Relaxed structures from a DFT study of N on O's site in amorphous Ga-Zn oxide (Ga:Zn = 5:1)

They can include metastable forms and reference structures, such as a clean host or a free molecule. Learned potentials proposed many of the starting structures, and made any amorphous part.

A periodic cell (Ga60NO101Zn12, charge +1), relaxed in r2SCAN:
174
Lattice="12.803 0 0 0 12.803 0 0 0 12.803" pbc="T T T"
O 0.426 2.054 0.01
O 7.679 9.275 0.036
O 2.367 8.114 0.058
Ga 9.555 3.107 0.228
Zn 11.928 10.589 0.29
O 10.104 1.383 0.366
Ga 3.907 7.18 0.373
Ga 2.253 9.913 0.35
O 5.357 0.212 0.594
O 7.54 6.305 0.596
O 9.095 11.728 0.614
O 11.062 4.162 0.723
Ga 2.113 2.107 0.794
O 12.567 7.207 0.795
O 10.449 9.279 0.842
O 5.493 4.164 1.024
Ga 7.199 12.491 0.955
Ga 6.911 7.956 1.075
Ga 5.818 2.092 1.157
O 3.804 10.528 1.348
O 11.994 12.284 1.348
O 2.282 0.307 1.436
Zn 1.15 5.961 1.458
O 8.371 3.625 1.577
O 0.958 10.396 1.616
Ga 3.997 12.353 1.635
Ga 7.038 4.925 1.659
O 5.152 7.957 1.686
Ga 8.739 10.108 1.677
O 3.09 6.058 1.798
Ga 10.216 12.674 1.794
Ga 11.36 8.022 1.903
O 7.347 1.298 2.021
Zn 3.823 4.139 2.248
O 7.088 11.173 2.238
O 4.391 2.201 2.307
O 1.962 3.224 2.264
Ga 11 4.947 2.402
Ga 0.824 12.248 2.352
O 8.055 8.527 2.485
O 10.205 6.66 2.606
Ga 4.349 9.335 2.687
O 12.727 5.335 2.845
O 9.887 11.033 2.898
Ga 8.705 2.343 2.974
O 10.058 1.04 3.186
O 2.723 8.553 3.184
O 7.232 5.77 3.28
O 4.676 12.518 3.348
O 0.166 1.028 3.371
O 12.251 8.63 3.353
O 10.158 3.799 3.504
Ga 8.638 7.095 3.48
Ga 1.109 9.464 3.505
Ga 3.36 6.693 3.58
Ga 1.362 2.39 3.772
O 4.335 5.033 3.922
O 1.472 11.313 3.883
Ga 6.32 11.577 3.905
Ga 4.498 1.424 3.974
O 5.273 10.039 4.112
Ga 11.419 0.774 4.514
O 4.74 7.617 4.491
Ga 0.324 5.399 4.613
Ga 6.221 6.542 4.648
O 1.924 6.325 4.724
Ga 9.614 10.804 4.663
O 2.801 1.684 4.814
O 8.27 2.636 4.78
O 5.466 2.612 4.98
O 0.65 3.603 5.004
O 7.84 7.377 5.115
O 7.767 10.78 5.126
O 6.428 0.159 5.221
Ga 9.835 3.529 5.283
Zn 11.701 8.306 5.311
Ga 4.725 4.216 5.537
O 10.026 9.22 5.473
O 10.224 12.324 5.513
N 0.774 8.98 5.571
O 11.123 2.214 5.697
O 11.932 6.275 5.685
Ga 4.614 9.21 5.669
Ga 1.502 11.739 5.655
O 12.679 12.678 5.76
Ga 7 1.865 5.892
O 3.512 10.815 6.131
O 5.695 5.659 6.179
Ga 1.827 7.478 6.151
Zn 8.138 8.96 6.152
Ga 12.602 2.904 6.534
O 9.658 4.829 6.503
O 0.945 10.12 6.542
Ga 7.35 11.92 6.607
Ga 2.885 2.057 6.675
O 3.519 3.816 6.846
O 3.34 8.352 6.804
O 5.966 8.655 6.966
Ga 11.348 12.255 6.972
O 8.109 0.718 7.126
O 2.189 12.744 7.095
O 6.647 3.118 7.308
Ga 11.222 5.596 7.361
Ga 4.068 12.159 7.377
O 1.216 2.223 7.453
O 5.78 11.468 7.524
O 4.347 1.234 7.562
O 1.698 6.378 7.617
Ga 5.742 6.843 7.626
Ga 2.528 9.816 7.641
Zn 8.153 4.398 7.745
O 12.197 4.093 7.827
O 8.017 10.383 7.778
O 7.351 6.108 8.216
O 11.911 0.697 8.303
Zn 3.064 5.089 8.25
O 11.959 7.133 8.331
O 10.918 11.049 8.325
Ga 1.028 0.52 8.505
Ga 6.27 9.952 8.522
Ga 5.541 2.347 8.557
O 9.519 8.259 8.589
O 9.176 2.967 8.76
O 3.342 11.076 8.792
Ga 8.486 1.285 8.853
O 4.458 6.405 8.875
Ga 0.867 7.32 8.93
Ga 9.471 10.082 8.878
O 10.159 5.494 9.098
O 1.536 9.066 9.081
Zn 0.521 3.311 9.323
Ga 8.056 7.357 9.293
O 6.742 1.286 9.504
O 6.558 8.373 9.554
O 0.5 11.818 9.587
O 2.081 4.341 9.74
Ga 10.677 7.174 9.7
Ga 11.411 12.304 9.712
O 9.546 0.193 9.883
O 1.585 1.565 9.931
O 4.545 3.096 9.932
Ga 10.192 3.866 9.981
O 5.743 10.696 10.237
Ga 1.272 10.39 10.37
Ga 4.092 11.401 10.459
Ga 3.203 1.967 10.596
Ga 5.103 6.522 10.59
O 4.326 0.409 10.685
O 11.851 3.433 10.686
O 1.067 6.826 10.694
O 9.142 10.298 10.676
O 8.857 7.095 10.912
O 6.249 5.128 10.955
O 11.328 8.037 11.126
Ga 6.094 0.832 11.181
Ga 2.061 5.333 11.231
Zn 6.428 9.32 11.373
O 9.095 3.936 11.488
O 2.729 10.787 11.504
Ga 9.178 12.013 11.476
O 11.22 12.022 11.55
Zn 8.008 5.529 11.658
Ga 5.082 3.896 11.768
O 3.802 5.623 11.808
O 5.195 7.822 11.88
Zn 9.55 8.73 11.888
O 0.441 9.73 11.893
O 7.414 12.589 11.882
Ga 0.19 7.871 11.96
O 6.18 2.404 12.151
O 3.317 2.705 12.307
Ga 12.473 3.692 12.416
Zn 11.896 0.76 12.549
O 1.067 4.817 12.657

A periodic cell (Ga60NO101Zn12, charge +1), relaxed in HSE06:
174
Lattice="12.803 0 0 0 12.803 0 0 0 12.803" pbc="T T T"
O 0.429 2.06 0.006
O 7.672 9.272 0.028
O 2.377 8.124 0.066
Ga 9.558 3.116 0.243
Zn 11.936 10.596 0.293
O 10.102 1.395 0.383
Ga 3.907 7.186 0.372
Ga 2.258 9.917 0.352
O 5.363 0.208 0.611
O 7.525 6.301 0.6
O 9.096 11.733 0.616
O 11.068 4.16 0.734
Ga 2.109 2.099 0.793
O 12.569 7.222 0.793
O 10.45 9.281 0.845
O 5.501 4.149 1.026
Ga 7.203 12.493 0.958
Ga 6.912 7.958 1.071
Ga 5.822 2.084 1.161
O 2.288 0.309 1.446
O 3.799 10.536 1.356
O 11.995 12.289 1.356
Zn 1.149 5.97 1.452
O 8.372 3.625 1.589
O 0.962 10.409 1.606
Ga 4.001 12.355 1.647
Ga 7.036 4.92 1.662
O 5.153 7.975 1.67
Ga 8.741 10.113 1.674
O 3.096 6.067 1.801
Ga 10.216 12.675 1.797
Ga 11.36 8.026 1.901
O 7.357 1.301 2.014
O 7.097 11.182 2.244
O 4.408 2.201 2.318
O 1.973 3.209 2.264
Zn 3.83 4.138 2.251
Ga 11.005 4.95 2.408
Ga 0.829 12.245 2.353
O 8.061 8.527 2.469
O 10.208 6.661 2.605
Ga 4.346 9.335 2.686
O 12.728 5.342 2.848
O 9.879 11.04 2.899
Ga 8.71 2.339 2.978
O 10.068 1.044 3.186
O 2.725 8.557 3.19
O 7.223 5.781 3.273
O 12.255 8.633 3.345
O 0.179 1.022 3.388
O 4.68 12.524 3.356
O 10.158 3.808 3.509
Ga 8.632 7.092 3.458
Ga 1.111 9.46 3.516
Ga 3.366 6.692 3.581
Ga 1.371 2.388 3.773
O 4.326 5.031 3.929
O 1.46 11.307 3.886
Ga 6.319 11.576 3.906
Ga 4.504 1.429 3.98
O 5.267 10.042 4.11
Ga 11.424 0.777 4.517
O 4.749 7.62 4.478
Ga 0.332 5.402 4.611
O 1.928 6.331 4.721
Ga 6.231 6.556 4.652
Ga 9.613 10.822 4.663
O 2.81 1.693 4.818
O 8.278 2.63 4.782
O 5.468 2.612 4.992
O 0.657 3.607 4.995
O 7.852 7.383 5.096
O 7.77 10.788 5.129
O 6.439 0.16 5.219
Ga 9.842 3.523 5.282
Zn 11.703 8.306 5.303
Ga 4.734 4.221 5.537
O 10.039 9.247 5.475
O 10.22 12.337 5.514
N 0.782 8.984 5.568
O 11.14 2.221 5.689
O 11.939 6.269 5.686
Ga 4.616 9.21 5.668
Ga 1.484 11.731 5.657
O 12.662 12.654 5.759
Ga 7.007 1.863 5.894
Ga 1.829 7.484 6.143
Zn 8.153 8.969 6.134
O 3.519 10.807 6.136
O 5.701 5.668 6.173
Ga 12.618 2.91 6.525
O 9.672 4.809 6.513
O 0.956 10.097 6.519
Ga 7.344 11.922 6.609
Ga 2.894 2.071 6.672
O 3.528 3.822 6.844
O 3.337 8.356 6.794
O 5.962 8.651 6.961
Ga 11.334 12.263 6.975
O 8.101 0.715 7.135
O 2.177 12.716 7.095
O 6.648 3.102 7.317
O 1.221 2.203 7.429
Ga 11.232 5.586 7.364
Ga 4.061 12.151 7.375
O 5.778 11.469 7.523
O 4.333 1.226 7.562
O 1.697 6.403 7.617
Ga 5.748 6.846 7.629
Ga 2.531 9.816 7.633
O 12.219 4.092 7.818
Zn 8.158 4.394 7.754
O 8.016 10.386 7.779
Zn 3.052 5.102 8.242
O 7.353 6.111 8.217
O 11.912 0.69 8.304
O 11.956 7.124 8.336
O 10.909 11.058 8.325
Ga 1.027 0.512 8.498
Ga 6.272 9.956 8.517
Ga 5.536 2.331 8.558
O 9.52 8.264 8.595
O 9.163 2.965 8.791
O 3.342 11.069 8.789
Ga 8.478 1.284 8.86
O 4.467 6.401 8.873
Ga 0.861 7.334 8.927
Ga 9.468 10.086 8.877
O 10.173 5.484 9.102
O 1.523 9.079 9.067
Zn 0.523 3.308 9.328
Ga 8.054 7.365 9.284
O 6.735 1.278 9.508
O 6.564 8.381 9.535
O 0.496 11.823 9.595
O 2.067 4.365 9.735
Ga 10.669 7.167 9.694
Ga 11.408 12.304 9.712
O 9.539 0.191 9.881
O 1.598 1.568 9.908
O 4.54 3.072 9.935
Ga 10.187 3.867 9.999
O 5.73 10.682 10.232
Ga 1.264 10.39 10.368
Ga 4.085 11.389 10.456
Ga 3.207 1.941 10.602
Ga 5.082 6.492 10.595
O 4.328 0.391 10.701
O 11.848 3.437 10.694
O 1.071 6.85 10.692
O 9.154 10.303 10.672
O 8.843 7.09 10.9
O 6.231 5.11 10.965
O 11.31 8.012 11.129
Ga 6.095 0.823 11.183
Ga 2.05 5.348 11.225
Zn 6.412 9.299 11.363
O 9.102 3.947 11.508
O 2.721 10.779 11.498
Ga 9.178 12.012 11.474
O 11.215 12.038 11.547
Zn 7.993 5.53 11.657
Ga 5.073 3.874 11.769
O 3.788 5.617 11.809
O 5.19 7.801 11.868
Zn 9.542 8.728 11.883
O 0.428 9.725 11.88
O 7.415 12.587 11.888
Ga 0.17 7.875 11.953
O 6.166 2.389 12.155
O 3.313 2.69 12.305
Ga 12.473 3.695 12.419
Zn 11.885 0.769 12.565
O 1.054 4.832 12.646

A periodic cell (Ga60NO101Zn12, net moment 1 μB), relaxed in r2SCAN:
174
Lattice="12.803 0 0 0 12.803 0 0 0 12.803" pbc="T T T"
O 2.41 8.178 0.047
O 0.428 2.071 0.064
Zn 11.799 10.628 0.098
Ga 9.557 3.12 0.262
Ga 2.383 9.968 0.269
O 10.107 1.402 0.401
Ga 3.909 7.215 0.388
O 7.6 6.341 0.548
O 5.349 0.213 0.585
O 9.036 11.749 0.623
Ga 2.154 2.157 0.784
O 11.045 4.197 0.767
O 10.436 9.282 0.834
O 12.636 7.305 0.917
Ga 6.854 7.986 0.9
O 5.486 4.222 1.018
Ga 7.163 12.463 0.956
Ga 5.83 2.089 1.163
O 11.941 12.246 1.284
O 2.304 0.344 1.404
O 3.837 10.507 1.422
Zn 1.13 5.916 1.548
O 1.054 10.497 1.479
O 8.332 3.609 1.565
Ga 7.057 4.961 1.595
O 5.147 8.01 1.637
Ga 4.003 12.342 1.632
Ga 8.7 10.112 1.669
O 3.066 6.117 1.836
Ga 10.186 12.67 1.797
O 7.334 1.279 2.016
Ga 11.38 8.112 1.979
O 4.366 2.232 2.24
O 1.926 3.353 2.177
Zn 3.823 4.171 2.246
Ga 0.76 12.36 2.238
O 7.024 11.146 2.253
O 8.007 8.515 2.364
Ga 10.986 4.982 2.453
O 10.254 6.729 2.652
Ga 4.405 9.269 2.822
O 12.713 5.31 2.931
O 9.862 11.009 2.883
Ga 8.656 2.365 2.99
Ga 1.13 9.583 3.125
O 9.977 1.024 3.201
O 0.113 1.141 3.171
O 7.295 5.742 3.222
O 2.681 8.617 3.339
O 4.671 12.566 3.33
Ga 8.616 7.134 3.404
O 12.343 8.722 3.445
O 10.112 3.825 3.516
Ga 3.358 6.66 3.626
Ga 1.262 2.532 3.684
O 1.159 11.359 3.845
Ga 4.396 1.466 3.929
O 4.43 5.046 3.903
Ga 6.292 11.581 3.924
O 4.85 7.668 4.217
O 5.148 10.137 4.3
Ga 11.386 0.922 4.461
O 2.826 2.196 4.627
Ga 6.228 6.475 4.556
Ga 0.307 5.271 4.714
Ga 9.773 10.721 4.67
O 8.201 2.694 4.768
O 1.976 6.106 4.763
O 5.438 2.54 4.997
O 7.817 7.395 5.026
O 0.486 3.477 5.073
O 7.92 10.758 5.141
O 6.535 0.122 5.184
Ga 9.783 3.567 5.313
Zn 11.825 8.17 5.436
O 10.783 12.095 5.384
Ga 1.429 12.266 5.409
Ga 4.739 4.182 5.523
O 10.124 9.101 5.451
O 0.067 0.683 5.686
O 10.942 2.216 5.744
O 3.068 0.062 5.85
O 11.921 6.144 5.762
Ga 4.608 9.05 5.787
Ga 6.99 1.846 5.891
O 5.828 5.566 6.099
Zn 8.152 8.933 6.102
N 0.861 8.468 6.218
Ga 2.121 7.027 6.358
Ga 3.052 1.992 6.552
Ga 12.647 2.435 6.614
O 9.636 4.832 6.571
O 3.847 7.524 6.6
O 3.369 10.235 6.637
Ga 7.375 11.89 6.588
O 3.573 3.802 6.878
O 0.715 11.367 6.902
O 6.087 8.64 6.96
Ga 11.772 12.14 6.951
O 8.118 0.701 7.102
Ga 4.003 12.075 7.221
O 6.668 3.091 7.32
Ga 1.677 9.834 7.262
O 5.695 11.396 7.337
Ga 11.29 5.384 7.423
O 1.48 1.852 7.513
Ga 5.52 6.808 7.5
O 4.411 1.214 7.619
Zn 8.076 4.459 7.748
O 12.286 3.821 7.814
O 7.979 10.475 7.837
O 1.772 6.121 7.893
O 7.215 6.155 8.217
O 12.05 0.683 8.276
O 10.916 11.085 8.306
O 11.979 7.046 8.351
Ga 6.2 9.965 8.45
Zn 3.217 4.849 8.488
O 9.509 8.272 8.541
Ga 5.534 2.333 8.563
O 2.833 11.961 8.729
Ga 1.236 0.362 8.765
Ga 8.444 1.299 8.819
O 9.114 2.983 8.781
Ga 9.476 10.106 8.843
O 4.47 6.339 8.972
Ga 0.871 7.283 8.959
O 1.411 9.123 8.985
O 10.249 5.405 9.122
Ga 7.97 7.438 9.207
Zn 0.472 3.197 9.395
O 6.724 1.272 9.529
O 6.579 8.532 9.607
Ga 10.627 7.137 9.669
Ga 11.332 12.37 9.67
O 0.373 11.844 9.819
O 9.51 0.238 9.878
O 4.564 3.224 9.892
Ga 10.162 3.798 10.018
O 2.092 4.156 9.951
O 5.385 10.727 10.049
O 1.499 1.572 10.14
Ga 3.865 11.712 10.279
Ga 1.178 10.348 10.375
Ga 3.127 2.224 10.574
Ga 5.156 6.545 10.633
O 1.111 6.869 10.733
O 9.186 10.306 10.655
O 4.254 0.61 10.796
O 11.798 3.35 10.763
O 8.827 7.095 10.799
O 6.259 5.135 11.024
Ga 6.056 0.856 11.207
O 11.272 7.901 11.173
Ga 2.063 5.359 11.298
Zn 6.286 9.52 11.311
O 2.695 10.809 11.398
O 9.083 3.927 11.52
Ga 9.128 12.016 11.454
O 11.125 12.073 11.547
Zn 8.043 5.543 11.612
Ga 5.096 3.926 11.838
O 7.336 12.507 11.85
O 3.796 5.702 11.855
O 5.29 7.846 11.923
Zn 9.488 8.709 11.853
O 0.361 9.678 11.868
Ga 0.133 7.832 12.003
O 6.205 2.424 12.175
O 3.337 2.863 12.327
Zn 11.877 0.799 12.521
Ga 12.454 3.696 12.466
O 0.972 4.914 12.673
O 7.626 9.358 12.738

A periodic cell (Ga60NO101Zn12, net moment 1 μB), relaxed in HSE06:
174
Lattice="12.803 0 0 0 12.803 0 0 0 12.803" pbc="T T T"
O 0.427 2.077 0.059
O 2.415 8.191 0.054
Zn 11.788 10.637 0.091
Ga 9.556 3.128 0.273
Ga 2.396 9.974 0.277
O 10.103 1.411 0.412
Ga 3.906 7.221 0.382
O 5.358 0.205 0.603
O 7.579 6.337 0.55
O 9.04 11.75 0.625
Ga 2.146 2.152 0.781
O 11.049 4.193 0.777
O 10.435 9.284 0.841
O 12.629 7.31 0.909
Ga 6.858 7.989 0.906
O 5.489 4.207 1.014
Ga 7.171 12.461 0.961
Ga 5.838 2.075 1.167
O 11.944 12.25 1.288
O 2.309 0.346 1.41
O 3.838 10.516 1.43
Zn 1.128 5.928 1.54
O 1.063 10.506 1.475
O 8.329 3.605 1.574
Ga 7.051 4.953 1.593
O 5.146 8.028 1.618
Ga 4.007 12.347 1.645
Ga 8.709 10.116 1.672
O 3.068 6.125 1.837
Ga 10.189 12.67 1.8
O 7.347 1.277 2.011
Ga 11.38 8.113 1.976
O 1.94 3.334 2.18
Zn 3.829 4.165 2.246
Ga 0.766 12.359 2.238
O 4.389 2.228 2.253
O 7.038 11.152 2.262
O 8.017 8.515 2.353
Ga 10.992 4.983 2.458
O 10.256 6.729 2.648
Ga 4.4 9.265 2.821
O 12.716 5.313 2.933
O 9.86 11.018 2.887
Ga 8.661 2.359 2.993
Ga 1.133 9.589 3.117
O 9.994 1.032 3.197
O 0.127 1.135 3.182
O 7.281 5.749 3.211
O 2.681 8.626 3.337
O 4.674 12.567 3.341
Ga 8.611 7.124 3.383
O 12.35 8.725 3.432
O 10.103 3.839 3.517
Ga 3.362 6.655 3.623
Ga 1.279 2.522 3.688
O 1.16 11.361 3.841
Ga 4.41 1.467 3.937
O 4.412 5.037 3.91
Ga 6.292 11.579 3.926
O 4.851 7.661 4.2
O 5.152 10.129 4.295
Ga 11.395 0.924 4.463
O 2.835 2.178 4.635
Ga 6.23 6.483 4.555
Ga 0.318 5.274 4.713
Ga 9.778 10.736 4.674
O 8.212 2.683 4.77
O 1.975 6.125 4.764
O 5.444 2.54 5.007
O 7.824 7.392 5.006
O 0.507 3.482 5.065
O 7.929 10.766 5.15
O 6.547 0.122 5.18
Ga 9.788 3.564 5.309
Zn 11.821 8.165 5.426
O 10.129 9.118 5.449
O 10.789 12.104 5.388
Ga 1.425 12.265 5.407
Ga 4.741 4.181 5.524
O 0.07 0.684 5.689
O 10.963 2.23 5.73
O 11.93 6.139 5.763
Ga 4.612 9.06 5.791
O 3.059 0.053 5.862
Ga 6.997 1.845 5.894
O 5.822 5.573 6.089
Zn 8.156 8.935 6.075
N 0.865 8.48 6.221
Ga 2.13 7.046 6.353
Ga 3.053 1.986 6.557
Ga 12.664 2.445 6.602
O 9.647 4.816 6.575
O 3.857 7.53 6.584
O 3.37 10.233 6.649
Ga 7.372 11.893 6.592
O 3.579 3.795 6.876
O 0.707 11.361 6.89
O 6.089 8.644 6.953
Ga 11.775 12.142 6.955
O 8.11 0.701 7.11
Ga 3.999 12.074 7.226
O 6.671 3.081 7.327
Ga 1.678 9.845 7.27
O 5.691 11.396 7.332
Ga 11.296 5.378 7.424
O 1.479 1.844 7.508
Ga 5.526 6.813 7.496
O 4.41 1.21 7.62
O 12.3 3.822 7.805
Zn 8.082 4.457 7.753
O 7.976 10.493 7.846
O 1.776 6.155 7.889
O 7.217 6.161 8.208
O 12.054 0.673 8.282
O 10.911 11.089 8.306
O 11.976 7.037 8.358
Ga 6.203 9.974 8.445
Zn 3.198 4.86 8.471
O 9.506 8.279 8.547
Ga 5.534 2.324 8.564
O 2.83 11.968 8.732
Ga 1.23 0.365 8.769
Ga 8.442 1.298 8.824
O 9.105 2.982 8.809
Ga 9.472 10.111 8.842
O 4.478 6.332 8.96
Ga 0.862 7.293 8.961
O 1.399 9.13 8.985
O 10.254 5.398 9.122
Ga 7.964 7.444 9.197
Zn 0.475 3.205 9.4
O 6.723 1.266 9.532
O 6.587 8.546 9.589
Ga 10.616 7.132 9.662
Ga 11.329 12.364 9.669
O 0.372 11.843 9.819
O 9.507 0.234 9.875
O 4.565 3.195 9.904
O 2.088 4.177 9.944
Ga 10.158 3.804 10.031
O 5.369 10.717 10.041
O 1.511 1.578 10.131
Ga 3.857 11.698 10.279
Ga 1.166 10.346 10.382
Ga 3.141 2.193 10.584
Ga 5.124 6.514 10.635
O 1.099 6.881 10.735
O 9.201 10.312 10.654
O 4.261 0.586 10.81
O 11.796 3.361 10.768
O 8.812 7.087 10.784
O 6.237 5.12 11.031
Ga 6.062 0.848 11.206
O 11.247 7.88 11.175
Ga 2.05 5.368 11.293
Zn 6.26 9.491 11.302
O 2.682 10.803 11.398
O 9.09 3.941 11.536
Ga 9.128 12.015 11.451
O 11.122 12.087 11.544
Zn 8.023 5.545 11.609
Ga 5.092 3.901 11.841
Zn 9.471 8.706 11.845
O 3.777 5.703 11.857
O 5.27 7.83 11.901
O 0.334 9.673 11.858
O 7.343 12.51 11.858
Ga 0.104 7.834 11.994
O 6.2 2.407 12.181
O 3.338 2.846 12.328
Zn 11.865 0.808 12.536
Ga 12.452 3.7 12.469
O 0.966 4.917 12.669
O 7.617 9.349 12.73

A periodic cell (Ga60NO101Zn12, charge -1), relaxed in r2SCAN:
174
Lattice="12.803 0 0 0 12.803 0 0 0 12.803" pbc="T T T"
O 7.663 9.293 0.039
O 0.395 2.105 0.056
O 2.382 8.178 0.064
Zn 11.97 10.641 0.174
Ga 9.543 3.159 0.279
Ga 2.368 9.966 0.321
O 10.08 1.437 0.421
Ga 3.917 7.241 0.355
O 5.358 0.233 0.589
O 7.58 6.342 0.574
O 9.025 11.768 0.629
Ga 2.12 2.15 0.77
O 11.022 4.248 0.773
O 10.483 9.301 0.842
O 12.632 7.247 0.864
O 5.537 4.225 1.025
Ga 7.16 12.473 0.962
Ga 5.864 2.141 1.164
Ga 7.003 7.964 1.162
O 0.961 10.617 1.27
O 11.903 12.312 1.316
O 2.302 0.365 1.423
O 3.837 10.529 1.431
Zn 1.163 5.945 1.536
O 8.321 3.612 1.589
O 5.201 8.053 1.595
Ga 8.761 10.125 1.649
Ga 3.99 12.371 1.61
Ga 7.08 5.001 1.704
O 3.115 6.118 1.798
Ga 10.168 12.704 1.802
O 7.335 1.284 2.031
Ga 11.474 8.135 1.955
O 4.378 2.248 2.222
O 1.91 3.334 2.173
Zn 3.813 4.173 2.188
Ga 0.778 12.234 2.228
O 7.007 11.163 2.267
Ga 10.966 5.042 2.469
O 8.116 8.596 2.55
O 10.316 6.801 2.714
Ga 4.437 9.279 2.796
O 12.729 5.287 2.9
O 9.848 11.059 2.881
Ga 8.664 2.375 2.997
O 0.151 1.037 3.215
O 9.967 1.023 3.237
O 7.397 5.791 3.279
O 2.774 8.561 3.316
O 4.628 12.594 3.33
O 12.417 8.684 3.411
O 10.149 3.812 3.512
Ga 3.443 6.649 3.606
Ga 1.248 2.486 3.662
Ga 9.002 7.559 3.82
Ga 4.374 1.506 3.906
O 4.403 4.996 3.865
O 1.241 11.276 3.884
Ga 6.214 11.641 3.88
Ga 1.229 9.359 3.959
O 4.959 7.649 4.199
O 5.161 10.146 4.296
Ga 11.383 0.865 4.467
O 2.807 2.191 4.624
Ga 6.355 6.487 4.565
Ga 9.77 10.637 4.63
Ga 0.346 5.225 4.675
O 1.992 6.092 4.693
O 8.193 2.703 4.771
O 10.082 8.816 4.937
O 5.428 2.521 5.016
O 0.461 3.432 5.052
O 6.582 0.092 5.176
O 7.851 7.394 5.23
Ga 9.793 3.551 5.299
Zn 11.888 8.065 5.324
O 8.001 10.698 5.258
O 10.83 11.955 5.385
Ga 1.433 12.289 5.405
Ga 4.727 4.191 5.49
O 0.032 0.653 5.711
O 10.917 2.17 5.749
O 11.965 6.105 5.743
N 0.977 8.686 5.805
Ga 4.588 9.058 5.771
O 3.073 0.074 5.868
Ga 6.99 1.849 5.897
O 5.812 5.566 6.073
Ga 2.052 7.155 6.208
Zn 7.88 8.984 6.249
O 3.812 7.527 6.524
Ga 3.048 1.995 6.553
Ga 12.626 2.416 6.613
O 9.643 4.824 6.55
Ga 7.386 11.892 6.613
O 3.4 10.26 6.657
O 3.555 3.809 6.844
O 6.005 8.676 7.026
O 0.753 11.42 6.953
Ga 11.782 12.119 6.976
O 8.117 0.708 7.107
Ga 1.657 9.822 7.149
Ga 4.002 12.085 7.247
O 6.673 3.095 7.329
Ga 11.287 5.37 7.411
O 5.71 11.437 7.395
O 1.466 1.836 7.502
Ga 5.466 6.796 7.465
O 4.406 1.236 7.631
Zn 8.083 4.475 7.747
O 1.697 6.21 7.73
O 12.276 3.807 7.808
O 7.956 10.473 7.904
O 7.174 6.169 8.194
O 12.026 0.675 8.29
O 11.928 7.018 8.345
O 10.917 11.048 8.323
Zn 3.087 4.921 8.363
O 9.48 8.275 8.533
Ga 6.164 10.016 8.546
Ga 5.532 2.351 8.575
Ga 1.244 0.344 8.76
Ga 8.431 1.284 8.837
O 9.1 2.966 8.797
O 2.859 11.978 8.761
O 4.404 6.332 8.918
Ga 0.836 7.291 8.9
O 1.371 9.117 8.87
Ga 9.464 10.101 8.902
O 10.177 5.383 9.086
Ga 7.927 7.439 9.202
Zn 0.451 3.183 9.403
O 6.707 1.259 9.534
O 6.57 8.553 9.638
Ga 10.572 7.097 9.662
Ga 11.344 12.355 9.689
O 0.387 11.838 9.816
O 9.486 0.181 9.857
O 4.566 3.203 9.924
O 2.064 4.193 9.863
Ga 10.128 3.806 10.033
O 1.499 1.579 10.128
O 5.406 10.743 10.147
Ga 1.177 10.305 10.319
Ga 3.85 11.685 10.327
Ga 3.138 2.192 10.581
Ga 5.085 6.53 10.584
O 1.137 6.872 10.667
O 9.199 10.276 10.713
O 4.239 0.589 10.837
O 11.779 3.392 10.765
O 8.781 7.096 10.786
O 6.239 5.16 10.985
Ga 6.046 0.848 11.221
O 11.219 7.712 11.221
Ga 2.06 5.345 11.253
Zn 6.282 9.43 11.407
O 2.672 10.738 11.382
O 9.052 3.952 11.533
Ga 9.143 12.008 11.474
Zn 7.996 5.567 11.636
O 11.131 12.101 11.556
O 0.232 9.599 11.692
Ga 5.097 3.942 11.825
O 3.789 5.656 11.831
O 5.126 7.876 11.811
Zn 9.534 8.665 11.892
O 7.346 12.517 11.856
Ga 0.123 7.783 11.956
O 6.202 2.433 12.162
O 3.308 2.861 12.324
Ga 12.431 3.74 12.476
Zn 11.86 0.812 12.551
O 0.981 4.927 12.646
